Relaxed point defects in Sn2NaK3O6 (C2/m)

Each is one defect in a periodic cell, named by the atoms that it adds and removes. Nearby atoms may have rearranged, and its site needn't be the most stable one. Unless it was free, the lattice is the bulk crystal's, which may come from another functional.

O in place of one Sn atom (K15Na5O31Sn9, charge -1, atomic moments summing to 0.9 μB), loosely relaxed in r2SCAN:
60
Lattice="-7.5468 0 6.119 0 9.7989 0 -6.5915 4.8995 -6.1257" pbc="T T T"
Sn -6.577 12.989 -6.104
Na -6.515 9.731 -6.025
O -5.502 11.537 -4.991
O -5.794 4.606 -4.929
O -5.25 8.285 -4.725
K -7.64 5.022 -3.257
K -4.811 6.344 -3.2
K -7.354 8.261 -3.234
K -7.478 11.325 -3.094
K -4.704 3.312 -3.026
K -10.288 9.814 -3
K -4.55 9.914 -2.946
O -6.715 3.089 -1.155
O -9.265 4.916 -1.155
O -6.746 6.731 -1.178
O -12.601 6.912 -1.209
O -3.91 7.923 -1.164
O -9.508 11.653 -1.161
O -12.321 12.892 -1.169
O -3.863 1.837 -1.064
O -3.528 4.814 -1.091
O -9.619 8.007 -1.129
O -12.004 9.85 -1.102
O -6.401 9.808 -1.125
Na -5.696 4.928 -0.081
Sn -8.522 6.557 -0.058
Sn -8.49 3.29 -0.033
Na -11.43 4.927 0.026
Sn -2.834 6.518 -0.014
Sn -5.671 8.142 -0.027
Na -8.458 9.825 -0.025
Sn -5.698 11.436 0.012
Sn -11.283 11.489 0.006
Sn -11.295 8.296 0.132
Na -2.734 9.858 0.058
Sn -2.947 3.249 0.184
O -10.232 3.123 1.146
O -7.759 4.94 1.062
O -2.081 4.908 1.122
O -10.29 6.66 1.076
O -4.639 6.677 1.117
O -1.823 7.928 1.131
O -7.463 7.988 1.104
O -4.955 9.783 1.109
O -10.41 9.923 1.125
O -7.453 11.637 1.145
O -4.774 3.154 1.152
O -2.148 1.896 1.355
K -6.554 3.554 2.925
K -9.453 4.884 3.025
K -9.548 8.146 3.012
K -3.766 8.278 3.021
K -3.955 1.546 3.133
K -6.617 6.482 3.069
K -6.659 9.814 3.088
K -9.34 11.327 3.155
O -8.204 3.079 4.921
O -8.435 9.434 4.864
O -8.592 6.6 4.99
O -7.409 1.931 5.358

O in place of one Sn atom (K15Na5O31Sn9, charge -3, atomic moments summing to 0.9 μB), loosely relaxed in r2SCAN:
60
Lattice="-7.5468 0 6.119 0 9.7989 0 -6.5915 4.8995 -6.1257" pbc="T T T"
Sn -6.586 13.047 -6.116
Na -6.54 9.665 -6.045
O -5.525 11.506 -5.001
O -5.756 4.549 -4.85
O -5.234 8.266 -4.742
K -7.615 5.034 -3.277
K -4.803 6.341 -3.214
K -7.336 8.269 -3.215
K -7.478 11.332 -3.089
K -4.657 3.267 -3.016
K -10.368 6.423 -3.029
K -10.319 9.729 -2.995
K -4.548 9.884 -2.969
O -12.052 6.86 -1.277
O -9.196 4.891 -1.152
O -6.689 6.711 -1.156
O -9.503 11.634 -1.165
O -12.302 12.877 -1.16
O -6.704 3.076 -1.139
O -3.606 4.867 -1.066
O -3.91 7.939 -1.147
O -9.419 8.048 -1.129
O -6.381 9.806 -1.106
O -12.038 9.854 -1.132
O -3.894 1.813 -1.039
Sn -8.481 6.556 -0.051
Sn -8.485 3.275 -0.024
Na -5.69 4.914 -0.023
Na -11.468 4.985 -0.005
Sn -2.827 6.53 0.002
Sn -5.651 8.147 0.009
Sn -11.314 8.185 0.027
Na -8.443 9.807 -0.004
Na -2.671 9.889 0.026
Sn -11.306 11.448 -0.001
Sn -5.686 11.435 0.048
Sn -2.93 3.271 0.149
O -10.23 3.092 1.137
O -7.743 4.913 1.095
O -10.22 6.656 1.085
O -7.416 7.975 1.133
O -4.955 9.787 1.146
O -10.433 9.869 1.067
O -7.462 11.623 1.148
O -4.773 3.146 1.183
O -2.104 4.929 1.159
O -4.627 6.69 1.153
O -1.839 7.946 1.164
O -2.091 1.937 1.319
K -9.548 4.956 2.967
K -9.519 8.148 3.01
K -6.635 3.438 3.099
K -6.649 6.465 3.1
K -3.793 8.282 3.055
K -9.38 11.244 3.073
K -6.571 9.996 3.303
O -8.803 3.305 4.827
O -8.437 9.406 4.839
O -7.909 2.187 5.012
O -8.606 6.559 5.019

O in place of one Sn atom (K15Na5O31Sn9, charge -5, atomic moments summing to 0.9 μB), loosely relaxed in r2SCAN:
60
Lattice="-7.5468 0 6.119 0 9.7989 0 -6.5915 4.8995 -6.1257" pbc="T T T"
O -6.029 8.008 -5.567
O -5.575 11.473 -5.089
O -5.744 4.484 -4.868
O -4.517 7.984 -4.009
K -7.666 5.027 -3.383
K -7.209 8.206 -3.342
K -4.579 3.19 -3.074
K -10.328 6.425 -3.089
K -7.534 11.286 -3.084
K -10.34 9.574 -3.028
K -4.645 10.071 -2.995
K -4.975 6.018 -2.904
O -9.176 8.005 -1.365
O -11.967 6.778 -1.338
O -6.703 3.052 -1.163
O -9.151 4.823 -1.227
O -12.082 9.833 -1.194
O -9.503 11.608 -1.214
O -12.329 12.849 -1.221
O -6.625 6.66 -1.11
O -3.914 7.984 -1.053
O -6.388 9.806 -1.09
O -3.926 11.569 -1.068
O -3.713 4.916 -1.014
Sn -8.465 6.554 -0.163
Na -8.495 9.748 -0.074
Sn -11.326 11.404 -0.081
Sn -8.489 3.247 -0.038
Sn -2.787 3.246 -0.022
Na -11.455 4.956 -0.043
Sn -2.884 6.524 0.026
Sn -5.67 8.155 0.026
Na -2.716 9.857 -0.029
Na -5.701 4.87 0.069
Sn -11.573 8.072 0.136
Sn -5.666 11.441 0.057
O -10.155 6.626 0.912
O -10.505 9.847 0.97
O -7.77 4.873 1.078
O -2.106 4.942 1.137
O -7.43 7.983 1.125
O -7.476 11.594 1.133
O -10.261 12.852 1.083
O -2.105 1.885 1.234
O -4.75 3.116 1.154
O -4.664 6.691 1.215
O -1.849 7.944 1.168
O -4.955 9.779 1.163
K -9.648 5.048 2.908
K -9.64 8.154 2.941
K -6.706 6.407 3.036
K -3.804 8.273 3.053
K -9.343 11.211 3.121
K -6.791 3.326 3.273
K -6.544 9.928 3.256
O -8.985 3.367 4.622
O -8.426 9.446 4.801
O -8.698 6.649 4.96
Na -7.692 4.941 5.919
Sn -7.581 8.157 6.075

K in place of one O atom (K16Na5O29Sn10, charge +1), loosely relaxed in r2SCAN:
60
Lattice="-7.5468 0 6.119 0 9.7989 0 -6.5915 4.8995 -6.1257" pbc="T T T"
O -5.809 4.848 -5.033
O -5.578 11.618 -5.015
K -6.174 9.306 -4.48
K -4.693 3.332 -3.066
K -7.5 4.899 -3.077
K -10.359 6.353 -3.069
K -4.712 6.392 -3.054
K -7.606 11.422 -2.991
K -10.382 13.165 -3.042
K -7.921 8.247 -2.716
K -4.229 9.916 -2.641
O -12.329 6.533 -1.33
O -6.351 9.794 -1.194
O -12.376 12.832 -1.169
O -6.658 3.085 -1.117
O -9.192 4.845 -1.119
O -3.539 4.908 -1.077
O -6.711 6.68 -1.139
O -3.889 7.962 -1.135
O -12.088 9.769 -1.117
O -9.525 11.561 -1.139
O -3.799 1.875 -1.045
O -9.626 7.915 -1.045
Sn -14.042 6.488 -0.082
Sn -8.468 3.212 -0.007
Sn -2.773 3.293 0.05
Na -11.293 4.821 -0.037
Na -5.631 4.883 -0.007
Sn -8.484 6.46 0.036
Sn -2.84 6.573 0.004
Sn -11.379 7.994 0.01
Sn -5.661 8.143 -0.019
Na -8.526 9.771 0.031
Sn -11.323 11.401 -0.014
Sn -5.629 11.454 0.02
Na -2.771 9.83 0.103
O -7.709 4.837 1.122
O -2.019 4.953 1.116
O -4.615 6.716 1.145
O -7.44 7.975 1.092
O -1.785 8.002 1.135
O -4.904 9.79 1.075
O -7.418 11.555 1.116
O -10.255 12.837 1.118
O -1.619 1.931 1.209
O -4.56 3.09 1.186
O -10.222 6.569 1.181
O -10.678 9.776 1.151
K -6.53 3.332 3.006
K -9.491 4.837 3
K -3.834 4.941 3.033
K -6.584 6.423 2.977
K -9.375 8.263 2.953
K -6.611 9.698 3.026
K -9.276 11.369 3.016
O -8.67 6.825 4.912
O -8.559 3.099 4.982
O -8.322 9.813 5.01
Na -7.658 5.053 5.437
Sn -7.555 8.161 6.1

K in place of one O atom (K16Na5O29Sn10, charge +3), loosely relaxed in r2SCAN:
60
Lattice="-7.5468 0 6.119 0 9.7989 0 -6.5915 4.8995 -6.1257" pbc="T T T"
O -5.906 4.875 -5.052
O -5.557 11.561 -4.998
K -6.064 9.113 -4.856
K -10.29 6.337 -3.113
K -4.74 3.327 -3.034
K -7.509 4.832 -3.009
K -4.739 6.395 -3.022
K -7.564 11.363 -3.007
K -10.342 13.14 -3.033
K -7.691 8.293 -2.797
K -4.367 9.941 -2.69
O -9.436 7.933 -1.217
O -6.683 3.069 -1.087
O -9.227 4.871 -1.069
O -3.558 4.902 -1.1
O -6.665 6.664 -1.131
O -3.889 7.969 -1.149
O -12.043 9.758 -1.089
O -6.354 9.8 -1.124
O -9.536 11.554 -1.089
O -12.391 12.875 -1.144
O -3.811 1.847 -1.025
O -12.515 6.952 -0.694
Sn -0.213 1.424 -0.084
Sn -11.03 8.207 -0.112
Sn -8.469 3.222 0.025
Sn -2.837 3.305 0.046
Na -11.333 4.903 0.029
Na -5.633 4.873 0.018
Sn -8.404 6.451 0.019
Sn -2.842 6.553 -0.009
Sn -5.636 8.145 0.004
Sn -0.024 8.075 -0.002
Na -8.392 9.822 0.017
Sn -11.324 11.474 -0.004
Na -2.873 9.732 0.062
Sn -5.639 11.444 0.052
O -1.972 4.913 1.066
O -10.251 6.73 1.093
O -4.591 6.708 1.143
O -7.438 7.97 1.097
O -1.776 7.973 1.132
O -4.907 9.786 1.128
O -10.283 12.871 1.134
O -4.573 3.09 1.214
O -7.716 4.847 1.165
O -10.691 9.751 1.163
O -7.426 11.573 1.169
O -1.654 1.908 1.256
K -9.566 4.896 2.934
K -6.506 3.285 3.039
K -3.766 4.961 2.997
K -6.524 6.44 2.963
K -9.395 8.257 2.987
K -6.603 9.719 3.035
K -9.36 11.353 2.992
O -8.673 6.794 4.904
O -8.383 9.696 4.933
O -8.597 3.016 5.009
Na -7.697 4.987 5.184

K in place of one O atom (K16Na5O29Sn10, charge -1), loosely relaxed in r2SCAN:
60
Lattice="-7.5468 0 6.119 0 9.7989 0 -6.5915 4.8995 -6.1257" pbc="T T T"
Sn -6.5 6.466 -6.017
O -5.732 4.61 -4.953
O -5.573 11.518 -5.048
K -6.21 9.191 -4.513
K -7.534 4.945 -3.152
K -4.641 3.273 -3.08
K -4.678 6.37 -3.123
K -7.561 11.405 -3.039
K -7.939 8.187 -2.751
K -4.251 9.91 -2.74
O -12.329 6.539 -1.272
O -6.671 3.081 -1.159
O -9.159 4.863 -1.151
O -6.683 6.684 -1.153
O -3.888 7.972 -1.164
O -6.359 9.783 -1.222
O -12.045 9.861 -1.172
O -9.482 11.607 -1.2
O -12.352 12.843 -1.19
O -3.87 1.846 -1.073
O -3.59 4.926 -1.089
O -9.572 7.919 -1.003
Sn -8.456 3.23 -0.03
Na -11.284 4.843 -0.033
Na -5.643 4.889 -0.04
Sn -8.445 6.448 0.036
Sn -2.85 6.561 -0.016
Sn -5.654 8.155 -0.038
Na -8.49 9.796 0.017
Sn -11.275 11.423 -0.028
Sn -5.648 11.458 0.007
Sn -2.844 3.275 0.06
Sn -11.306 8.018 0.134
Na -2.796 9.835 0.098
O -10.221 3.112 1.085
O -7.645 4.819 1.107
O -2.057 4.964 1.117
O -4.617 6.731 1.133
O -7.404 7.981 1.093
O -1.801 7.969 1.119
O -4.944 9.787 1.076
O -7.413 11.574 1.109
O -4.693 3.145 1.153
O -10.071 6.459 1.244
O -10.426 10.046 1.196
O -2.096 1.874 1.322
K -9.372 8.291 2.932
K -9.451 4.804 3.027
K -3.823 4.925 3.024
K -6.574 6.429 2.969
K -3.892 1.496 3.111
K -6.561 3.325 3.091
K -3.775 8.3 3.056
K -6.623 9.726 3.078
K -9.232 11.413 3.067
O -8.669 6.802 4.89
O -8.693 3.177 4.987
O -8.31 9.786 5.068
Na -7.617 5.049 5.449
Sn -7.534 8.115 6.103

K in place of one O atom (K16Na5O29Sn10, charge +2, atomic moments summing to 0.7 μB), loosely relaxed in r2SCAN:
60
Lattice="-7.5468 0 6.119 0 9.7989 0 -6.5915 4.8995 -6.1257" pbc="T T T"
O -5.845 4.869 -5.047
O -5.558 11.615 -5.002
K -6.139 9.273 -4.625
K -7.506 4.869 -3.053
K -10.364 6.353 -3.063
K -4.718 3.338 -3.045
K -4.724 6.4 -3.034
K -7.591 11.387 -2.989
K -10.357 13.155 -3.046
K -7.825 8.245 -2.759
K -4.279 9.922 -2.658
O -6.352 9.793 -1.164
O -12.381 12.845 -1.163
O -6.673 3.08 -1.102
O -9.207 4.86 -1.102
O -3.543 4.905 -1.084
O -12.377 6.672 -1.135
O -6.688 6.672 -1.131
O -9.54 7.932 -1.109
O -3.884 7.969 -1.132
O -12.088 9.745 -1.085
O -9.535 11.559 -1.122
O -3.804 1.866 -1.039
Sn -8.474 3.22 0.004
Sn -2.801 3.294 0.049
Na -11.305 4.846 -0.005
Na -5.631 4.88 0.006
Sn -8.444 6.458 0.026
Sn -2.843 6.565 0.005
Sn -11.227 8.08 -0.041
Sn -5.648 8.144 -0.004
Sn -0.014 8.125 -0.014
Na -8.467 9.792 0.022
Sn -11.321 11.431 -0.009
Sn -5.634 11.448 0.031
Na -2.814 9.79 0.092
O -7.718 4.846 1.139
O -2.007 4.931 1.1
O -10.242 6.637 1.138
O -4.605 6.71 1.149
O -7.438 7.973 1.099
O -1.773 7.984 1.137
O -10.678 9.753 1.144
O -4.906 9.79 1.098
O -7.423 11.566 1.133
O -10.268 12.848 1.126
O -1.638 1.903 1.211
O -4.565 3.087 1.197
K -6.532 3.331 3.002
K -9.526 4.861 2.972
K -3.809 4.945 3.028
K -6.558 6.431 2.973
K -9.377 8.263 2.971
K -6.593 9.728 3.041
K -9.312 11.363 3.002
O -8.673 6.814 4.912
O -8.56 3.063 4.997
O -8.348 9.762 4.974
Na -7.687 5.026 5.337
Sn -7.585 1.512 6.032

K in place of one Sn atom (K16Na5O30Sn9, charge -3), loosely relaxed in r2SCAN:
60
Lattice="-7.5468 0 6.119 0 9.7989 0 -6.5915 4.8995 -6.1257" pbc="T T T"
O -5.519 11.493 -5.018
O -5.743 4.526 -4.848
O -5.233 8.245 -4.788
K -7.595 4.967 -3.191
K -7.408 8.304 -3.168
K -10.362 6.423 -3.067
K -4.775 6.368 -3.138
K -10.362 9.69 -3.067
K -7.479 11.331 -3.098
K -4.607 3.273 -3.025
K -4.577 9.881 -3.013
O -12.024 6.847 -1.317
O -6.717 3.083 -1.151
O -6.691 6.716 -1.159
O -9.493 11.623 -1.174
O -12.296 12.861 -1.169
O -9.2 4.886 -1.137
O -3.707 4.961 -1.075
O -3.904 7.979 -1.144
O -9.392 8.053 -1.142
O -12.022 9.848 -1.149
O -6.391 9.808 -1.111
O -3.918 11.574 -1.086
Sn -8.477 3.26 -0.013
Sn -2.862 3.289 0.006
Na -11.363 4.931 -0.021
Na -5.696 4.914 0.001
Sn -2.847 6.533 0.001
Sn -8.474 6.552 -0.045
Sn -11.268 8.188 -0.018
Sn -5.652 8.161 0.001
Na -8.437 9.815 -0.012
Na -2.766 9.833 0.01
Sn -11.288 11.434 -0.012
Sn -5.662 11.45 0.031
Sn -14.133 13.003 -0.008
O -10.225 3.078 1.131
O -4.739 3.149 1.129
O -7.743 4.909 1.098
O -2.112 4.948 1.14
O -10.216 6.673 1.075
O -7.414 7.978 1.137
O -4.933 9.785 1.126
O -10.426 9.86 1.062
O -7.441 11.613 1.148
O -4.641 6.721 1.163
O -1.834 7.957 1.156
O -2.111 1.943 1.306
K -9.553 4.983 3.003
K -9.52 8.17 3.009
K -6.648 6.431 3.087
K -3.77 8.273 3.056
K -9.359 11.265 3.129
K -6.725 3.405 3.154
K -6.537 9.87 3.181
O -8.9 3.344 4.775
O -8.388 9.424 4.837
O -8.613 6.598 5.008
K -7.544 1.649 6.117
Na -7.545 4.809 6.117

K in place of one Sn atom (K16Na5O30Sn9, charge -2, atomic moments summing to 0.8 μB), loosely relaxed in r2SCAN:
60
Lattice="-7.5468 0 6.119 0 9.7989 0 -6.5915 4.8995 -6.1257" pbc="T T T"
Sn -6.58 12.971 -6.116
O -5.518 11.49 -5.008
O -5.744 4.535 -4.869
O -5.24 8.235 -4.823
K -7.583 4.944 -3.168
K -7.422 8.306 -3.152
K -4.77 6.374 -3.128
K -10.361 9.738 -3.068
K -7.494 11.325 -3.083
K -4.632 3.277 -3.025
K -4.587 9.871 -3.009
O -12.019 6.833 -1.296
O -6.693 6.718 -1.165
O -9.404 8.049 -1.152
O -9.497 11.626 -1.165
O -12.311 12.852 -1.162
O -6.714 3.085 -1.147
O -9.204 4.892 -1.135
O -3.704 4.962 -1.09
O -3.9 7.984 -1.147
O -12.015 9.835 -1.137
O -6.39 9.806 -1.112
O -3.915 11.585 -1.086
Sn -8.475 3.262 -0.009
Sn -2.902 3.313 -0.002
Na -11.346 4.913 -0.017
Na -5.699 4.917 0.001
Sn -8.464 6.549 -0.041
Sn -2.854 6.539 -0.003
Sn -11.227 8.208 -0.012
Sn -5.654 8.161 -0.002
Na -14.136 9.716 -0.007
Na -8.433 9.818 -0.011
Na -2.787 9.814 0.007
Sn -11.283 11.438 -0.007
Sn -5.671 11.447 0.027
O -10.228 3.08 1.135
O -4.726 3.145 1.136
O -7.742 4.908 1.101
O -2.117 4.938 1.126
O -10.217 6.683 1.073
O -7.416 7.981 1.135
O -4.928 9.792 1.124
O -10.43 9.858 1.079
O -4.637 6.724 1.156
O -1.821 7.947 1.152
O -7.44 11.614 1.156
O -2.112 1.931 1.278
K -9.55 4.977 2.992
K -9.502 8.177 3.006
K -3.769 1.543 3.055
K -6.708 3.41 3.136
K -6.635 6.427 3.076
K -3.771 8.278 3.058
K -9.367 11.279 3.117
K -6.55 9.843 3.157
O -8.891 3.347 4.808
O -8.39 9.426 4.866
O -8.612 6.605 4.998
K -7.541 1.644 6.113

Na in place of one O atom (K15Na6O29Sn10, charge +1), loosely relaxed in r2SCAN:
60
Lattice="-7.5468 0 6.119 0 9.7989 0 -6.5915 4.8995 -6.1257" pbc="T T T"
O -5.493 7.993 -4.968
O -5.496 11.607 -4.97
K -4.775 9.801 -3.157
K -4.625 3.369 -3.078
K -4.624 6.433 -3.08
K -10.327 9.799 -3.059
K -7.513 8.291 -3.042
K -7.513 11.31 -3.043
K -7.279 4.902 -2.92
K -10.431 6.513 -2.936
K -10.432 13.087 -2.939
O -3.873 1.871 -1.164
O -9.167 4.9 -1.182
O -3.873 7.926 -1.168
O -6.662 3.094 -1.141
O -3.546 4.897 -1.114
O -12.318 6.722 -1.141
O -6.664 6.708 -1.14
O -9.482 8.011 -1.111
O -12.017 9.8 -1.102
O -6.343 9.799 -1.094
O -9.483 11.593 -1.111
O -12.317 12.882 -1.142
Na -2.891 9.798 -0.88
Na -11.235 4.9 -0.08
Sn -8.445 3.261 -0.012
Sn -2.797 3.278 0.011
Na -5.614 4.9 0.032
Sn -14.098 6.493 0.026
Sn -8.449 6.54 -0.012
Sn -2.803 6.518 0.009
Sn -5.632 8.141 0
Sn -11.275 8.163 0.008
Na -14.108 9.796 -0.003
Na -8.441 9.799 0.003
Sn -11.278 11.436 0.008
Sn -5.635 11.456 0
Sn -14.098 13.099 0.017
O -10.241 3.13 1.107
O -4.573 3.073 1.144
O -7.716 4.901 1.089
O -2.049 4.901 1.112
O -10.243 6.666 1.111
O -4.575 6.722 1.146
O -7.393 7.975 1.137
O -10.521 9.8 1.128
O -4.855 9.799 1.094
O -7.395 11.62 1.137
O -1.77 1.865 1.193
O -1.767 7.935 1.182
Na -2.73 9.799 1.287
K -9.335 8.218 2.959
K -6.562 9.801 3.041
K -9.333 11.38 2.963
K -6.581 3.391 3.071
K -9.364 4.898 3.087
K -6.581 6.409 3.073
O -8.305 9.793 4.921
O -8.556 3.041 5.021
O -8.56 6.753 5.018

Na in place of one O atom (K15Na6O29Sn10, charge +3), loosely relaxed in r2SCAN:
60
Lattice="-7.5468 0 6.119 0 9.7989 0 -6.5915 4.8995 -6.1257" pbc="T T T"
Sn -6.614 6.806 -6.043
Sn -6.608 12.801 -6.043
O -6.156 4.904 -5.415
O -5.523 8.047 -4.912
O -5.522 11.554 -4.912
K -7.526 4.902 -3.089
K -7.615 8.32 -3.027
K -4.734 9.801 -3.024
K -7.615 11.285 -3.024
K -4.827 3.312 -2.916
K -4.826 6.492 -2.917
O -6.75 3.076 -1.155
Na -11.395 4.911 -1.214
O -9.251 4.901 -1.178
O -3.628 4.903 -1.177
O -6.751 6.729 -1.155
O -9.591 7.969 -1.168
O -9.591 11.637 -1.166
O -12.489 6.765 -1.136
O -3.89 8.036 -1.109
O -12.107 9.801 -1.093
O -6.435 9.801 -1.09
O -3.891 11.573 -1.107
O -12.482 12.847 -1.135
Sn -8.519 3.268 -0.031
Sn -2.919 3.282 -0.03
Na -5.733 4.901 -0.007
Na -0.033 4.903 -0.006
Sn -8.523 6.535 -0.032
Sn -2.924 6.525 -0.03
Sn -11.301 8.196 -0.016
Sn -5.725 8.164 0.01
Na -8.52 9.8 -0.047
Sn -11.302 11.406 -0.017
Sn -5.727 11.438 0.011
Na -2.97 9.804 0.108
Na -11.501 4.89 0.947
O -2.122 4.905 1.045
O -1.801 1.832 1.096
O -4.667 3.108 1.099
O -7.81 4.902 1.067
O -10.338 6.702 1.104
O -4.67 6.692 1.101
O -7.515 7.979 1.127
O -1.799 7.971 1.093
O -10.562 9.801 1.105
O -7.516 11.62 1.128
O -10.33 12.889 1.109
O -5.009 9.801 1.189
K -3.715 1.603 2.924
K -3.717 8.201 2.924
K -6.89 9.801 2.918
K -6.6 3.399 2.996
K -3.828 4.903 3.036
K -6.598 6.408 2.999
K -9.539 8.218 2.978
K -9.534 11.376 2.984
K -9.357 4.903 3.109
O -8.65 3.066 4.932
O -8.65 6.745 4.935

Na in place of one O atom (K15Na6O29Sn10, charge -1), loosely relaxed in r2SCAN:
60
Lattice="-7.5468 0 6.119 0 9.7989 0 -6.5915 4.8995 -6.1257" pbc="T T T"
Sn -6.583 13.011 -6.1
Sn -6.546 6.478 -5.952
O -5.601 11.404 -5.047
O -5.735 4.603 -4.903
Na -6.355 9.266 -4.928
K -4.658 3.254 -3.061
K -7.554 4.93 -3.115
K -4.68 6.383 -3.1
K -10.331 9.788 -3.08
K -10.363 13.209 -3.061
K -7.539 11.367 -3.025
K -7.769 8.184 -2.858
K -4.452 9.862 -2.895
O -12.362 6.602 -1.168
O -6.381 9.786 -1.17
O -12.005 9.883 -1.205
O -9.478 11.639 -1.191
O -6.676 3.08 -1.145
O -9.181 4.883 -1.122
O -3.578 4.905 -1.073
O -6.678 6.688 -1.124
O -3.883 7.979 -1.141
O -3.881 11.6 -1.1
O -12.363 12.842 -1.141
O -9.541 7.953 -1.028
Sn -8.458 3.25 -0.009
Na -11.301 4.875 -0.001
Na -5.647 4.886 -0.027
Sn -8.456 6.482 0.042
Sn -2.831 6.539 -0.003
Sn -5.649 8.161 -0.013
Na -8.461 9.806 0.007
Sn -11.26 11.423 -0.019
Sn -5.649 11.442 0.016
Sn -2.843 3.242 0.057
Na -2.827 9.803 0.07
Sn -11.3 8.12 0.16
O -10.238 3.117 1.104
O -4.681 3.138 1.142
O -7.658 4.842 1.127
O -1.976 4.92 1.108
O -4.591 6.714 1.141
O -1.797 7.943 1.148
O -7.402 7.991 1.12
O -4.95 9.785 1.118
O -7.413 11.593 1.13
O -10.096 6.528 1.246
O -10.374 10.048 1.181
O -2.133 1.815 1.307
K -9.477 4.82 3.009
K -6.53 6.448 2.952
K -9.394 8.328 2.98
K -6.54 3.317 3.083
K -6.631 9.762 3.127
K -9.283 11.396 3.11
K -3.905 1.525 3.158
O -8.668 6.82 4.897
O -8.67 3.165 5.006
O -8.303 9.79 5.121
Na -7.583 5.061 5.287

Na in place of one O atom (K15Na6O29Sn10, charge +2, atomic moments summing to 0.6 μB), loosely relaxed in r2SCAN:
60
Lattice="-7.5468 0 6.119 0 9.7989 0 -6.5915 4.8995 -6.1257" pbc="T T T"
O -5.509 7.987 -4.968
O -5.511 11.609 -4.967
K -4.628 3.353 -3.055
K -4.628 6.449 -3.056
K -10.326 9.799 -3.054
K -4.796 9.8 -3.146
K -7.538 8.292 -3.024
K -7.537 11.309 -3.024
K -7.267 4.901 -2.909
K -10.439 6.508 -2.932
K -10.44 13.091 -2.934
O -3.856 1.856 -1.154
O -9.168 4.9 -1.184
O -3.854 7.945 -1.157
O -6.657 3.087 -1.136
O -3.574 4.899 -1.12
O -12.34 6.719 -1.124
O -6.659 6.716 -1.135
O -9.487 8.01 -1.11
O -12.02 9.799 -1.083
O -6.342 9.798 -1.083
O -9.489 11.592 -1.109
O -12.338 12.883 -1.126
Na -2.834 9.8 -0.887
Na -11.224 4.899 -0.079
Sn -8.441 3.263 -0.012
Sn -2.825 3.292 -0.001
Na -5.624 4.9 0.034
Sn -8.444 6.537 -0.013
Sn -2.83 6.507 -0.002
Sn -5.629 8.147 0.007
Sn -11.258 8.167 0.013
Na -14.119 9.798 -0.015
Na -8.433 9.799 -0.001
Sn -11.262 11.431 0.013
Sn -5.633 11.45 0.006
O -10.249 3.119 1.109
O -4.564 3.069 1.149
O -7.718 4.9 1.087
O -2.051 4.901 1.096
O -10.25 6.676 1.112
O -1.721 7.934 1.147
O -7.395 7.975 1.14
O -10.529 9.8 1.145
O -4.858 9.799 1.11
O -7.398 11.619 1.141
O -1.722 1.864 1.153
O -4.565 6.726 1.151
Na -2.72 9.799 1.284
K -9.328 8.229 2.947
K -9.327 11.37 2.95
K -6.56 3.404 3.042
K -6.56 6.395 3.045
K -6.585 9.799 3.046
K -9.393 4.899 3.055
O -8.587 3.094 4.963
O -8.589 6.705 4.963
O -8.192 9.797 5.115
Sn -7.528 1.747 6.091
Sn -7.525 8.05 6.089

Na in place of one Sn atom (K15Na6O30Sn9, charge -3), loosely relaxed in r2SCAN:
60
Lattice="-7.5468 0 6.119 0 9.7989 0 -6.5915 4.8995 -6.1257" pbc="T T T"
O -5.53 11.537 -5.012
O -5.771 4.658 -4.902
O -5.351 8.163 -4.855
K -7.594 4.981 -3.2
K -4.759 6.376 -3.156
K -7.415 8.278 -3.183
K -7.49 11.324 -3.094
K -4.655 3.311 -3.05
K -4.618 9.84 -3.046
O -12.134 6.785 -1.263
O -6.716 3.085 -1.154
O -6.699 6.718 -1.151
O -9.501 11.619 -1.166
O -12.302 12.861 -1.17
O -9.209 4.891 -1.131
O -3.658 4.934 -1.081
O -9.438 8.034 -1.134
O -3.898 7.976 -1.147
O -12.033 9.835 -1.148
O -6.393 9.805 -1.112
O -3.914 11.581 -1.121
Sn -2.8 3.249 0.002
Sn -8.478 3.261 -0.011
Na -11.384 4.941 -0.02
Na -5.676 4.906 -0.009
Na -14.132 6.548 -0.004
Sn -2.833 6.529 -0.001
Sn -8.483 6.553 -0.031
Sn -11.329 8.147 -0.013
Sn -5.65 8.16 -0.001
Na -8.455 9.804 -0.002
Na -2.745 9.844 0.007
Sn -11.302 11.429 -0.01
Sn -5.651 11.451 0.017
Sn -14.133 13.074 -0.009
O -10.232 3.074 1.133
O -4.693 3.13 1.12
O -7.738 4.906 1.1
O -2.102 4.937 1.14
O -10.219 6.679 1.11
O -7.413 7.98 1.14
O -10.475 9.833 1.069
O -4.924 9.79 1.12
O -7.435 11.615 1.139
O -4.632 6.717 1.156
O -1.828 7.958 1.157
O -2.002 1.883 1.252
K -9.514 4.943 3.033
K -9.474 8.21 3.034
K -3.771 1.559 3.058
K -3.771 4.82 3.058
K -6.639 6.424 3.083
K -3.77 8.286 3.056
K -9.375 11.275 3.148
K -6.719 3.378 3.169
K -6.537 9.882 3.188
O -8.782 3.268 4.84
O -8.359 9.556 4.89
O -8.604 6.642 5.002
Na -7.545 4.81 6.116
